Relaxed structures from a DFT study of one He atom in amorphous Si3N4

They can include metastable forms, forms that only their symmetry keeps from distorting, and reference structures, such as a clean host or a free molecule. Many lattices were held, and may come from another functional. Learned potentials proposed many of the starting structures, and made any amorphous part.

A cell of the film with one added He (1 He, 64 N and 48 Si atoms), relaxed in r2SCAN+rVV10:
113
Lattice="10.575 -0.0639 0.2611 -0.0641 10.5987 0.2634 0.2628 0.2641 11.0132" pbc="T T T"
N 5.797 4.852 0.328
N 2.042 1.33 0.425
Si 6.71 3.361 0.372
Si 6.745 6.389 0.398
Si 4.951 8.957 0.35
Si 9.263 5.008 0.461
He 9.469 8.087 0.469
N 1.372 6.853 0.717
Si 4.167 4.896 0.934
N 8.306 3.704 0.99
Si 2.785 7.724 1.171
Si 5.806 0.813 1.545
N 4.041 6.524 1.693
Si 2.886 2.006 1.822
N 6.426 2.371 1.788
N 7.31 10.53 1.837
N 10.259 10.365 1.889
N 3.533 3.649 1.969
N 9.543 5.707 2.013
N 6.871 6.544 2.112
N 4.948 8.862 2.101
N 4.151 0.778 2.23
Si 0.45 6.515 2.188
N 2.298 9.059 2.237
Si 8.814 0.059 2.502
Si 7.97 2.888 2.504
Si 5.355 7.232 2.633
Si 0.72 9.532 2.729
Si 3.721 9.743 2.936
N 1.609 2.524 3.014
Si 8.105 5.697 3.004
N 9.109 1.696 3.111
Si 2.427 4.09 3.207
N 1.496 5.614 3.24
N 10.575 7.927 3.204
Si 0.199 1.764 3.678
N 7.61 4.127 3.67
N 8.386 9.466 3.972
N 0.572 10.641 4.128
N 5.375 7.151 4.337
Si 9.341 8.067 4.349
N 8.355 6.676 4.365
N 3.753 9.318 4.57
N 3.125 4.544 4.73
Si 1.91 5.748 4.955
Si 6.811 3.868 5.213
Si 6.892 6.885 5.231
N 6.254 0.203 5.333
Si 4.083 7.775 5.334
N 5.301 2.98 5.478
Si 7.626 9.866 5.488
N 10.478 2.304 5.567
N 0.66 4.999 5.814
N 10.162 8.433 5.833
Si 4.655 9.994 5.837
N 8.99 0.144 5.944
N 6.465 5.388 5.936
N 2.655 7.006 5.889
Si 3.81 3.691 6.045
Si 10.587 10.127 5.982
N 7.311 8.269 6.187
N 4.024 0.705 6.288
Si 5.561 1.502 6.33
N 7.781 2.883 6.267
Si 0.843 3.376 6.347
Si 9.052 1.779 6.365
N 2.421 2.707 6.551
N 1.055 0.201 6.837
N 4.745 8.516 6.754
Si 2.607 1.063 7.119
Si 9.694 7.764 7.342
N 4.313 4.564 7.538
Si 5.866 5.294 7.542
Si 10.392 5.423 7.49
N 8.844 6.241 7.526
N 0.485 6.987 7.593
Si 2.118 7.302 7.593
Si 6.253 8.346 7.606
N 5.996 1.798 7.974
Si 7.39 2.81 8.024
N 8.779 1.521 8.119
N 10.534 3.795 8.127
N 7.067 4.428 8.449
N 6.276 6.779 8.379
N 2.139 8.82 8.369
N 9.635 9.109 8.413
N 6.788 9.665 8.437
Si 0.646 9.736 8.489
Si 8.315 10.193 8.654
N 3.211 0.761 8.806
Si 7.789 5.948 8.818
N 2.459 6.133 8.75
Si 3.341 4.694 8.973
N 2.288 3.316 9.216
Si 0.626 3.555 9.444
Si 5.798 1.621 9.666
Si 2.705 9.773 9.67
Si 8.917 1.623 9.871
Si 3.163 2.064 9.981
N 7.381 2.458 10.076
N 1.048 10.206 10.114
N 8.627 10.547 10.345
N 4.689 2.603 10.409
N 0.431 4.997 10.412
Si 1.886 6.003 10.426
N 8.388 6.188 10.449
N 10.439 2.093 10.452
N 3.41 5.211 10.64
N 5.919 0.246 10.841
N 3.678 8.883 10.778
Si 0.768 0.851 11.012
N 6.678 8.375 11.036
Si 7.46 9.947 11.356

A cell of the film with one added He (1 He, 64 N and 48 Si atoms), relaxed in r2SCAN+rVV10:
113
Lattice="10.575 -0.0639 0.2611 -0.0641 10.5987 0.2634 0.2628 0.2641 11.0132" pbc="T T T"
N 5.787 4.855 0.321
N 2.039 1.337 0.438
Si 6.707 3.366 0.368
Si 9.25 5.035 0.441
Si 6.732 6.394 0.397
Si 4.949 8.964 0.353
N 1.366 6.86 0.712
Si 4.158 4.895 0.933
N 8.3 3.724 0.981
Si 2.782 7.726 1.169
He 0.173 3.318 1.362
Si 5.815 0.814 1.545
N 4.033 6.523 1.693
Si 2.899 1.996 1.84
N 6.432 2.373 1.784
N 7.314 10.53 1.839
N 10.26 10.357 1.89
N 3.535 3.645 1.972
N 9.535 5.724 1.998
N 6.86 6.54 2.11
N 4.948 8.859 2.102
N 4.164 0.773 2.232
Si 0.449 6.514 2.183
N 2.299 9.06 2.238
Si 8.818 0.06 2.505
Si 7.976 2.892 2.498
Si 5.348 7.228 2.634
Si 0.72 9.525 2.732
Si 3.724 9.741 2.938
Si 8.102 5.7 2.997
N 9.121 1.699 3.107
N 1.661 2.487 3.075
Si 2.441 4.077 3.222
N 1.489 5.595 3.234
N 10.581 7.92 3.214
Si 0.217 1.75 3.695
N 7.614 4.128 3.667
N 8.387 9.466 3.974
N 0.569 10.627 4.134
N 5.369 7.148 4.337
N 8.351 6.677 4.36
Si 9.34 8.065 4.351
N 3.752 9.32 4.571
N 3.134 4.553 4.737
Si 1.907 5.749 4.951
Si 6.814 3.866 5.212
Si 6.888 6.884 5.229
N 6.253 0.203 5.335
Si 4.08 7.776 5.333
N 5.301 2.98 5.479
Si 7.624 9.864 5.488
N 10.479 2.298 5.573
N 0.659 4.997 5.812
N 10.158 8.428 5.837
Si 4.652 9.996 5.84
N 8.988 0.141 5.947
N 6.465 5.386 5.935
N 2.648 7.011 5.882
Si 3.812 3.692 6.05
Si 10.583 10.12 5.989
N 7.305 8.268 6.184
N 4.023 0.705 6.293
Si 5.56 1.502 6.331
N 7.782 2.883 6.27
Si 0.844 3.374 6.346
Si 9.051 1.776 6.369
N 2.422 2.709 6.553
N 1.053 0.202 6.84
N 4.739 8.516 6.755
Si 2.605 1.065 7.122
Si 9.698 7.761 7.346
N 4.314 4.56 7.543
Si 5.866 5.292 7.541
Si 10.39 5.421 7.488
N 8.845 6.242 7.526
N 0.489 6.981 7.595
Si 2.12 7.307 7.588
Si 6.249 8.346 7.604
N 5.995 1.8 7.975
Si 7.39 2.811 8.027
N 8.777 1.516 8.122
N 10.528 3.789 8.118
N 6.271 6.78 8.375
N 2.137 8.822 8.369
N 9.635 9.107 8.414
N 6.787 9.663 8.437
N 7.069 4.43 8.451
Si 0.645 9.736 8.493
N 2.477 6.145 8.748
Si 8.314 10.19 8.655
N 3.206 0.766 8.812
Si 7.784 5.955 8.814
Si 3.339 4.696 8.977
N 2.28 3.321 9.219
Si 0.617 3.563 9.435
Si 5.796 1.622 9.667
Si 2.704 9.775 9.67
Si 8.917 1.62 9.873
Si 3.157 2.07 9.988
N 7.38 2.458 10.075
N 1.047 10.205 10.118
N 8.632 10.541 10.348
N 4.687 2.606 10.409
N 0.408 5.033 10.365
Si 1.877 6.015 10.414
N 8.376 6.214 10.444
N 10.439 2.096 10.452
N 3.39 5.206 10.647
N 5.922 0.249 10.843
N 3.678 8.887 10.779
Si 0.769 0.849 11.016
N 6.671 8.379 11.035
Si 7.463 9.943 11.359

A cell of the film with one added He (1 He, 64 N and 48 Si atoms), relaxed in r2SCAN+rVV10:
113
Lattice="10.575 -0.0639 0.2611 -0.0641 10.5987 0.2634 0.2628 0.2641 11.0132" pbc="T T T"
N 5.798 4.856 0.324
Si 4.95 8.962 0.35
N 2.04 1.329 0.428
Si 6.71 3.364 0.367
Si 6.743 6.396 0.393
Si 9.261 5.019 0.46
N 1.368 6.86 0.711
Si 4.168 4.899 0.932
N 8.303 3.714 0.99
Si 2.783 7.726 1.17
Si 5.804 0.813 1.542
N 4.04 6.527 1.69
Si 2.884 2.008 1.824
N 6.422 2.371 1.779
N 7.309 10.532 1.838
N 10.255 10.365 1.891
N 3.535 3.651 1.968
N 9.534 5.728 2.006
N 6.863 6.554 2.105
N 4.946 8.867 2.101
N 4.149 0.78 2.231
Si 0.45 6.524 2.182
N 2.296 9.06 2.237
Si 8.811 0.063 2.505
Si 7.958 2.892 2.502
Si 5.35 7.236 2.632
Si 0.718 9.532 2.729
Si 3.719 9.745 2.937
N 1.609 2.529 3.018
Si 8.089 5.705 2.994
N 9.105 1.702 3.117
Si 2.434 4.096 3.206
N 1.512 5.631 3.235
N 10.573 7.93 3.206
Si 0.204 1.757 3.686
N 7.571 4.136 3.655
He 10.069 4.151 3.982
N 8.383 9.467 3.973
N 0.573 10.638 4.13
N 5.373 7.15 4.335
Si 9.338 8.067 4.348
N 8.352 6.673 4.362
N 3.753 9.318 4.57
N 3.13 4.544 4.732
Si 1.915 5.75 4.956
Si 6.804 3.869 5.209
Si 6.889 6.883 5.231
N 6.254 0.203 5.333
Si 4.083 7.775 5.333
N 5.299 2.977 5.481
Si 7.624 9.864 5.489
N 10.491 2.281 5.586
N 0.673 4.992 5.822
N 10.16 8.43 5.831
Si 4.655 9.993 5.837
N 8.988 0.139 5.948
N 6.46 5.388 5.938
N 2.657 7.007 5.891
Si 3.811 3.69 6.049
Si 10.586 10.124 5.986
N 7.31 8.266 6.186
N 4.024 0.701 6.292
Si 5.559 1.499 6.331
N 7.787 2.888 6.263
Si 9.053 1.775 6.368
Si 0.848 3.368 6.358
N 2.426 2.703 6.558
N 1.058 0.191 6.841
N 4.745 8.515 6.753
Si 2.607 1.058 7.122
Si 9.694 7.762 7.339
N 4.314 4.562 7.542
Si 5.867 5.293 7.545
Si 10.396 5.421 7.492
N 8.847 6.238 7.523
N 0.486 6.986 7.59
Si 2.119 7.3 7.593
Si 6.252 8.345 7.606
N 5.998 1.8 7.973
Si 7.393 2.812 8.022
N 8.778 1.518 8.12
N 10.533 3.793 8.132
N 6.277 6.779 8.38
N 2.139 8.814 8.375
N 9.634 9.104 8.412
N 6.787 9.666 8.435
N 7.07 4.428 8.451
Si 0.645 9.728 8.493
N 2.456 6.128 8.748
Si 8.315 10.189 8.654
N 3.209 0.758 8.81
Si 7.792 5.951 8.816
Si 3.34 4.691 8.976
N 2.286 3.315 9.221
Si 0.624 3.554 9.45
Si 5.8 1.622 9.665
Si 2.703 9.771 9.673
Si 8.917 1.62 9.872
Si 3.162 2.063 9.983
N 7.382 2.458 10.075
N 1.045 10.201 10.118
N 8.631 10.541 10.347
N 4.689 2.604 10.406
N 0.429 4.999 10.415
Si 1.884 6.005 10.424
N 8.39 6.203 10.447
N 10.438 2.092 10.456
N 3.408 5.213 10.64
N 5.92 0.248 10.84
N 3.679 8.885 10.78
Si 0.767 0.848 11.015
N 6.674 8.38 11.031
Si 7.462 9.945 11.359

A cell of the film with one added He (1 He, 64 N and 48 Si atoms), relaxed in r2SCAN+rVV10:
113
Lattice="10.575 -0.0639 0.2611 -0.0641 10.5987 0.2634 0.2628 0.2641 11.0132" pbc="T T T"
N 5.785 4.863 0.339
N 2.025 1.33 0.423
Si 6.701 3.374 0.383
Si 6.733 6.402 0.411
Si 4.937 8.974 0.355
Si 9.251 5.026 0.462
N 1.358 6.869 0.712
Si 4.147 4.912 0.926
N 8.298 3.719 0.995
Si 2.772 7.737 1.171
Si 5.792 0.831 1.553
N 4.027 6.538 1.698
Si 2.86 2.015 1.817
N 6.416 2.39 1.804
N 7.295 10.547 1.845
N 3.48 3.663 1.941
N 10.241 10.367 1.888
N 9.528 5.731 2.009
N 6.858 6.553 2.125
N 4.934 8.88 2.107
N 4.133 0.795 2.233
Si 0.436 6.534 2.182
N 2.285 9.071 2.24
Si 8.801 0.067 2.505
Si 7.971 2.901 2.511
Si 5.344 7.253 2.639
Si 0.707 9.543 2.73
Si 3.705 9.759 2.941
N 1.586 2.529 3.014
Si 8.102 5.71 3.013
N 9.101 1.702 3.112
Si 2.393 4.097 3.199
N 1.472 5.625 3.238
N 10.563 7.94 3.207
He 5.248 4.671 3.337
Si 0.182 1.771 3.684
N 7.648 4.133 3.69
N 8.371 9.477 3.976
N 0.559 10.649 4.129
N 5.366 7.176 4.345
N 8.346 6.693 4.372
Si 9.331 8.082 4.351
N 3.738 9.336 4.574
N 3.098 4.544 4.725
Si 1.892 5.758 4.952
Si 6.823 3.878 5.226
Si 6.882 6.902 5.237
N 6.244 0.217 5.34
Si 4.069 7.793 5.337
N 5.301 2.996 5.482
Si 7.616 9.88 5.493
N 10.467 2.313 5.574
N 0.644 5.011 5.818
N 10.149 8.445 5.833
Si 4.643 10.011 5.841
N 8.98 0.157 5.946
N 6.459 5.401 5.937
N 2.642 7.016 5.884
Si 3.799 3.701 6.041
Si 10.576 10.137 5.984
N 7.304 8.283 6.199
N 4.014 0.723 6.291
Si 5.551 1.517 6.336
N 7.779 2.895 6.287
Si 9.046 1.787 6.379
Si 0.832 3.389 6.351
N 2.41 2.719 6.556
N 1.044 0.209 6.839
N 4.732 8.533 6.757
Si 2.594 1.075 7.121
Si 9.669 7.777 7.339
N 4.3 4.577 7.533
Si 5.854 5.305 7.542
Si 10.376 5.436 7.494
N 8.827 6.251 7.532
N 0.465 7.004 7.587
Si 2.098 7.312 7.586
Si 6.237 8.36 7.613
N 5.984 1.811 7.982
Si 7.379 2.822 8.039
N 8.765 1.523 8.131
N 10.521 3.807 8.131
N 6.259 6.792 8.381
N 2.127 8.826 8.369
N 9.618 9.12 8.412
N 6.772 9.676 8.45
N 7.051 4.44 8.458
Si 0.632 9.74 8.489
N 2.427 6.133 8.735
Si 8.3 10.2 8.667
N 3.194 0.77 8.807
Si 7.772 5.963 8.825
Si 3.324 4.706 8.965
N 2.275 3.329 9.224
Si 0.612 3.565 9.448
Si 5.785 1.632 9.673
Si 2.69 9.782 9.67
Si 8.905 1.629 9.882
Si 3.148 2.072 9.983
N 7.369 2.469 10.085
N 1.032 10.208 10.114
N 4.673 2.612 10.415
N 0.418 5.01 10.415
Si 1.87 6.02 10.417
N 8.619 10.55 10.359
N 10.427 2.102 10.458
N 8.375 6.211 10.456
N 3.406 5.246 10.622
N 5.908 0.259 10.848
N 3.667 8.897 10.78
Si 0.752 0.853 11.012
N 6.663 8.386 11.047
Si 7.449 9.955 11.369

A cell of the film with one added He (1 He, 64 N and 48 Si atoms), relaxed in r2SCAN+rVV10:
113
Lattice="10.575 -0.0639 0.2611 -0.0641 10.5987 0.2634 0.2628 0.2641 11.0132" pbc="T T T"
N 5.808 4.839 0.327
Si 4.964 8.95 0.349
N 2.05 1.318 0.424
Si 6.724 3.351 0.372
Si 6.751 6.38 0.402
Si 9.268 5.006 0.458
N 1.38 6.842 0.718
Si 4.176 4.887 0.932
N 8.318 3.698 0.989
Si 2.793 7.73 1.136
Si 5.818 0.805 1.546
N 4.058 6.523 1.665
Si 2.896 1.996 1.819
N 6.44 2.362 1.787
N 7.317 10.519 1.843
N 10.26 10.344 1.884
N 3.534 3.643 1.97
N 9.539 5.716 2.003
N 6.875 6.532 2.116
N 4.95 8.855 2.102
N 4.166 0.776 2.232
Si 0.455 6.495 2.188
N 2.307 9.086 2.194
Si 8.822 0.046 2.503
Si 7.983 2.879 2.503
Si 5.365 7.225 2.631
Si 0.731 9.523 2.72
Si 3.727 9.745 2.933
N 1.62 2.497 3.015
Si 8.112 5.69 3.005
N 0.033 7.974 2.957
N 9.12 1.684 3.11
Si 2.418 4.068 3.207
N 1.452 5.554 3.253
He 2.926 7.308 3.596
Si 0.208 1.747 3.68
N 7.624 4.117 3.671
N 8.4 9.45 3.973
N 0.579 10.624 4.125
N 5.38 7.147 4.341
N 8.366 6.668 4.366
Si 9.36 8.054 4.352
N 3.76 9.313 4.572
N 3.126 4.531 4.729
Si 1.899 5.716 4.974
Si 6.823 3.86 5.215
Si 6.899 6.878 5.23
N 6.266 0.196 5.332
Si 4.091 7.769 5.355
N 5.311 2.974 5.479
Si 7.636 9.853 5.487
N 10.485 2.289 5.57
N 0.654 4.979 5.835
N 10.174 8.418 5.837
Si 4.664 9.994 5.833
N 8.999 0.131 5.942
N 6.474 5.38 5.936
N 2.664 6.981 5.91
Si 3.817 3.68 6.045
Si 10.596 10.113 5.982
N 7.319 8.259 6.19
N 4.035 0.703 6.286
Si 5.573 1.496 6.33
N 7.791 2.874 6.272
Si 9.059 1.764 6.367
Si 0.843 3.356 6.36
N 2.426 2.697 6.553
N 1.065 0.189 6.836
N 4.754 8.519 6.761
Si 2.615 1.053 7.116
Si 9.699 7.751 7.345
N 4.319 4.552 7.538
Si 5.872 5.284 7.542
Si 10.39 5.408 7.508
N 8.846 6.23 7.53
N 0.486 6.971 7.605
Si 2.12 7.283 7.598
Si 6.26 8.339 7.61
N 6.006 1.789 7.975
Si 7.399 2.801 8.03
N 8.786 1.502 8.122
N 10.531 3.776 8.141
N 6.278 6.771 8.38
N 2.146 8.806 8.363
N 9.642 9.098 8.411
N 6.797 9.656 8.444
N 7.071 4.419 8.453
Si 0.654 9.721 8.488
Si 8.324 10.18 8.659
N 3.219 0.751 8.801
Si 7.791 5.942 8.821
N 2.459 6.115 8.755
Si 3.346 4.679 8.973
N 2.293 3.303 9.216
Si 0.632 3.539 9.453
Si 5.808 1.609 9.667
Si 2.716 9.764 9.657
Si 8.928 1.607 9.874
Si 3.17 2.051 9.98
N 7.393 2.447 10.076
N 1.06 10.189 10.113
N 4.697 2.589 10.409
N 0.438 4.983 10.419
Si 1.893 5.985 10.429
N 8.396 6.19 10.45
N 8.643 10.529 10.352
N 10.448 2.077 10.459
N 3.418 5.193 10.638
N 5.932 0.236 10.843
N 3.699 8.873 10.754
Si 0.778 0.833 11.013
N 6.689 8.366 11.041
Si 7.474 9.932 11.363

A cell of the film with one added He (1 He, 64 N and 48 Si atoms), relaxed in r2SCAN+rVV10:
113
Lattice="10.6199 -0.1581 -0.1058 -0.1581 10.6905 -0.1411 -0.1058 -0.1411 10.4792" pbc="T T T"
N 7.166 5.93 -0.07
Si 0.373 1.455 0.156
N 4.1 1.621 0.246
Si 9.952 3.576 0.163
N 8.562 9.395 0.232
N 9.399 1.924 0.298
Si 8.844 5.761 0.32
N 3.467 9.454 0.333
N 5.404 4.228 0.359
N 2.196 6.56 0.396
Si 6.981 10.074 0.368
Si 4.614 8.101 0.634
N 9.87 6.995 0.827
N 6.996 0.959 1.126
Si 4.47 3.082 1.143
Si 3.366 0.324 1.175
Si 5.982 5.635 1.191
N 6.052 8.898 1.227
N 8.958 4.403 1.339
Si 0.938 7.307 1.356
N 1.639 1.105 1.498
N 2.978 3.945 1.544
Si 9.393 8.5 1.458
N 4.593 6.637 1.605
N 0.484 9.07 1.722
Si 3.047 5.726 2.021
Si 1.91 2.854 2.386
N 5.343 2.456 2.526
Si 0.585 10.615 2.517
N 9.876 0.443 2.74
Si 6.837 1.516 2.717
N 6.744 5.298 2.694
N 3.802 0.184 2.831
N 0.342 3.338 2.805
N 1.536 6.426 2.783
N 8.294 8.115 2.802
Si 8.232 4.394 2.876
Si 6.698 8.822 2.915
N 8.086 2.637 3.168
Si 9.713 1.973 3.342
N 6.604 10.535 3.466
Si 4.254 1.708 3.57
N 3.979 5.297 3.738
N 2.855 2.602 3.83
N 9.394 5.34 3.943
Si 5.601 5.832 3.868
Si 2.965 9.929 3.988
Si 9.091 7.185 4.141
N 5.771 7.711 4.056
N 2.857 8.216 4.143
N 1.365 10.521 4.094
Si 0.135 4.294 4.317
Si 1.443 7.292 4.328
N -0.047 8.216 4.421
Si 3.219 4.066 4.696
N 10.107 2.691 4.934
N 5.167 1.532 4.965
Si 4.309 8.182 5.034
Si 5.898 0.02 5.082
N 1.649 4.616 5.122
N 4.287 9.864 5.124
Si 0.194 9.792 5.157
N 6.367 5.552 5.371
N 9.721 0.068 5.542
N 8.177 7.615 5.543
Si 6.514 7.189 5.888
N 1.403 6.935 6.072
He 2.917 1.053 6.152
Si 10.206 1.645 6.219
N 4.042 3.666 6.177
Si 5.173 2.368 6.404
N 4.827 7.472 6.449
N 6.655 10.485 6.382
N 6.735 2.958 6.463
Si 8.51 -0.067 6.723
Si 6.72 4.641 6.701
Si 1.649 5.392 6.665
N 0.826 9.577 6.779
Si 8.538 7.733 7.237
N 8.35 4.551 7.32
N 8.89 1.517 7.375
N 0.939 1.74 7.393
Si 0.898 7.968 7.355
N 0.555 4.47 7.629
Si 7.934 2.86 7.654
N 9.985 6.925 7.74
N 6.931 7.294 7.667
N 8.783 9.349 7.656
Si 3.947 4.322 7.786
N 5.018 1.415 7.904
N 2.891 5.625 7.883
Si 9.781 5.198 8.008
Si 6.005 0.012 8.055
Si 1.13 0.17 8.086
N 5.587 4.731 8.1
Si 5.31 7.746 8.09
N 4.885 9.411 8.443
Si 1.294 3.116 8.456
N 3.034 3.095 8.623
N 2.068 8.101 8.613
N 2.677 0.186 8.809
Si 3.692 1.573 9.013
Si 3.202 9.351 9.062
Si 8.925 9.93 9.214
N 7.341 0.078 9.34
N 7.301 2.913 9.3
Si 2.774 6.657 9.294
N 0.058 0.037 9.5
N 4.436 7.185 9.508
Si 6.381 4.362 9.565
N 9.629 4.785 9.619
N 0.726 2.879 10.059
Si 7.682 1.594 10.308

A cell of the film with one added He (1 He, 64 N and 48 Si atoms), relaxed in r2SCAN+rVV10:
113
Lattice="10.6199 -0.1581 -0.1058 -0.1581 10.6905 -0.1411 -0.1058 -0.1411 10.4792" pbc="T T T"
N 7.162 5.933 -0.069
Si 0.376 1.467 0.143
Si 9.947 3.582 0.151
N 8.574 9.394 0.228
N 4.1 1.619 0.251
N 9.403 1.927 0.301
Si 8.837 5.761 0.333
N 3.465 9.453 0.33
N 5.408 4.224 0.362
N 2.183 6.575 0.393
Si 6.99 10.071 0.37
Si 4.614 8.102 0.635
N 9.852 6.971 0.907
N 6.999 0.957 1.128
Si 4.469 3.08 1.145
Si 3.365 0.321 1.177
Si 5.979 5.635 1.192
N 6.054 8.898 1.229
N 8.94 4.387 1.33
Si 0.931 7.296 1.382
N 1.636 1.109 1.492
N 2.978 3.946 1.543
Si 9.386 8.503 1.48
N 4.589 6.636 1.607
N 0.48 9.067 1.736
Si 3.053 5.723 2.031
Si 1.906 2.856 2.383
N 5.338 2.454 2.532
Si 0.582 10.619 2.515
N 9.871 0.442 2.738
Si 6.831 1.515 2.718
N 6.741 5.302 2.695
N 3.796 0.182 2.835
N 0.337 3.341 2.798
N 1.543 6.415 2.794
N 8.283 8.133 2.818
Si 8.226 4.391 2.873
Si 6.687 8.829 2.923
N 8.079 2.635 3.169
Si 9.707 1.974 3.335
N 6.745 -0.149 3.614
Si 4.245 1.706 3.573
N 3.977 5.293 3.74
N 2.848 2.603 3.826
N 9.389 5.339 3.938
Si 5.598 5.835 3.87
Si 2.96 9.939 4.001
Si 9.085 7.184 4.14
N 5.761 7.715 4.06
N 2.857 8.226 4.139
N 1.359 10.529 4.096
Si 0.132 4.293 4.311
Si 1.449 7.294 4.326
N -0.048 8.209 4.426
Si 3.213 4.062 4.697
N 10.101 2.691 4.926
N 5.139 1.529 4.977
Si 4.303 8.186 5.043
Si 5.887 0.024 5.094
N 1.643 4.605 5.121
N 4.274 9.869 5.146
Si 0.192 9.791 5.152
N 6.363 5.552 5.373
N 9.722 0.067 5.538
N 8.17 7.619 5.54
Si 6.512 7.188 5.892
N 1.434 6.928 6.058
Si 10.219 1.644 6.206
N 4.034 3.667 6.182
Si 5.159 2.365 6.412
N 6.659 10.494 6.385
N 6.727 2.951 6.464
N 4.828 7.474 6.456
Si 8.516 -0.065 6.723
Si 6.718 4.635 6.7
Si 1.652 5.384 6.662
N 0.831 9.574 6.769
Si 8.544 7.733 7.229
N 8.348 4.545 7.317
Si 0.922 7.963 7.327
N 8.907 1.521 7.371
N 0.98 1.74 7.352
Si 7.936 2.856 7.649
N 0.552 4.464 7.621
N 9.996 6.912 7.692
N 6.938 7.291 7.669
N 8.787 9.348 7.657
Si 3.947 4.322 7.792
N 5.018 1.413 7.91
N 2.886 5.618 7.889
Si 9.781 5.197 7.999
Si 6.012 0.015 8.059
Si 1.147 0.175 8.065
N 5.588 4.73 8.101
Si 5.318 7.744 8.097
Si 1.302 3.115 8.441
N 4.901 9.411 8.454
N 3.039 3.096 8.632
N 2.105 8.099 8.574
N 2.684 0.184 8.805
Si 3.693 1.572 9.017
Si 3.213 9.351 9.056
Si 8.924 9.952 9.209
N 7.351 0.085 9.341
N 7.307 2.914 9.299
Si 2.776 6.659 9.293
N 0.054 0.078 9.469
N 4.441 7.18 9.513
Si 6.383 4.362 9.566
N 9.633 4.808 9.62
He 0.023 8.384 9.753
N 0.72 2.889 10.041
Si 7.686 1.599 10.314

A cell of the film with one added He (1 He, 64 N and 48 Si atoms), relaxed in r2SCAN+rVV10:
113
Lattice="10.6199 -0.1581 -0.1058 -0.1581 10.6905 -0.1411 -0.1058 -0.1411 10.4792" pbc="T T T"
N 7.173 5.916 -0.078
Si 0.388 1.447 0.135
Si 9.971 3.569 0.159
N 8.608 9.376 0.227
N 4.025 1.649 0.265
N 9.425 1.918 0.291
Si 8.851 5.749 0.315
N 3.456 9.447 0.324
N 5.405 4.219 0.358
N 2.201 6.55 0.398
Si 7.048 10.063 0.395
Si 4.621 8.101 0.628
N 9.882 6.977 0.832
Si 3.319 0.317 1.183
N 7.069 0.952 1.152
Si 4.46 3.084 1.151
Si 5.987 5.63 1.183
N 6.072 8.897 1.219
N 8.963 4.389 1.332
Si 0.947 7.296 1.359
N 1.621 1.094 1.5
Si 9.412 8.481 1.463
N 2.976 3.954 1.552
N 4.601 6.636 1.601
N 0.495 9.059 1.733
Si 3.053 5.726 2.024
Si 1.909 2.856 2.385
N 5.345 2.437 2.525
Si 0.576 10.608 2.526
Si 6.848 1.514 2.724
N 6.751 5.293 2.684
N 3.789 0.17 2.831
N 9.868 0.434 2.752
N 0.341 3.334 2.8
N 1.541 6.417 2.786
N 8.3 8.108 2.798
Si 8.239 4.389 2.871
Si 6.702 8.813 2.914
N 8.089 2.64 3.182
Si 9.713 1.969 3.343
N 6.598 10.527 3.47
Si 4.25 1.692 3.569
N 3.986 5.29 3.736
N 2.856 2.595 3.823
N 9.402 5.336 3.936
Si 5.609 5.818 3.861
N 5.775 7.699 4.05
Si 2.962 9.925 4.001
Si 9.095 7.175 4.137
N 2.855 8.211 4.14
N 1.364 10.521 4.102
Si 0.141 4.29 4.313
Si 1.443 7.285 4.327
N -0.046 8.209 4.419
Si 3.225 4.057 4.691
N 10.114 2.688 4.931
N 5.139 1.511 4.978
Si 4.308 8.163 5.027
Si 5.893 0.007 5.085
N 1.656 4.609 5.115
N 4.285 9.846 5.136
Si 0.196 9.782 5.157
N 6.384 5.526 5.357
N 9.727 0.061 5.54
N 8.177 7.602 5.535
Si 6.516 7.165 5.876
N 1.4 6.924 6.068
Si 10.224 1.636 6.209
N 4.046 3.658 6.174
Si 5.162 2.347 6.416
N 4.821 7.422 6.426
N 6.665 10.484 6.378
N 6.731 2.93 6.468
Si 8.52 -0.072 6.721
Si 6.724 4.616 6.692
Si 1.654 5.383 6.659
N 0.831 9.56 6.773
Si 8.534 7.72 7.228
N 8.351 4.53 7.315
N 8.914 1.51 7.376
N 0.983 1.727 7.355
Si 0.891 7.953 7.351
N 0.558 4.457 7.616
N 8.788 9.334 7.646
Si 7.939 2.841 7.654
N 9.98 6.909 7.732
N 6.927 7.282 7.654
Si 3.953 4.32 7.78
N 5.021 1.398 7.924
N 2.893 5.618 7.88
Si 6.005 -0.017 8.041
Si 9.782 5.182 8
Si 1.151 0.161 8.063
N 5.595 4.719 8.096
Si 5.299 7.72 8.066
Si 1.307 3.107 8.436
N 4.859 9.379 8.371
N 3.042 3.096 8.613
N 2.057 8.084 8.611
N 2.685 0.174 8.804
Si 3.68 1.573 9.019
Si 3.197 9.329 9.044
Si 8.942 9.918 9.201
N 7.362 0.055 9.348
N 7.308 2.895 9.302
Si 2.772 6.646 9.295
N 0.071 0.035 9.476
N 4.435 7.178 9.502
Si 6.386 4.346 9.563
N 9.64 4.775 9.613
N 0.744 2.87 10.04
Si 7.709 1.583 10.312
He 5.308 -0.101 10.388
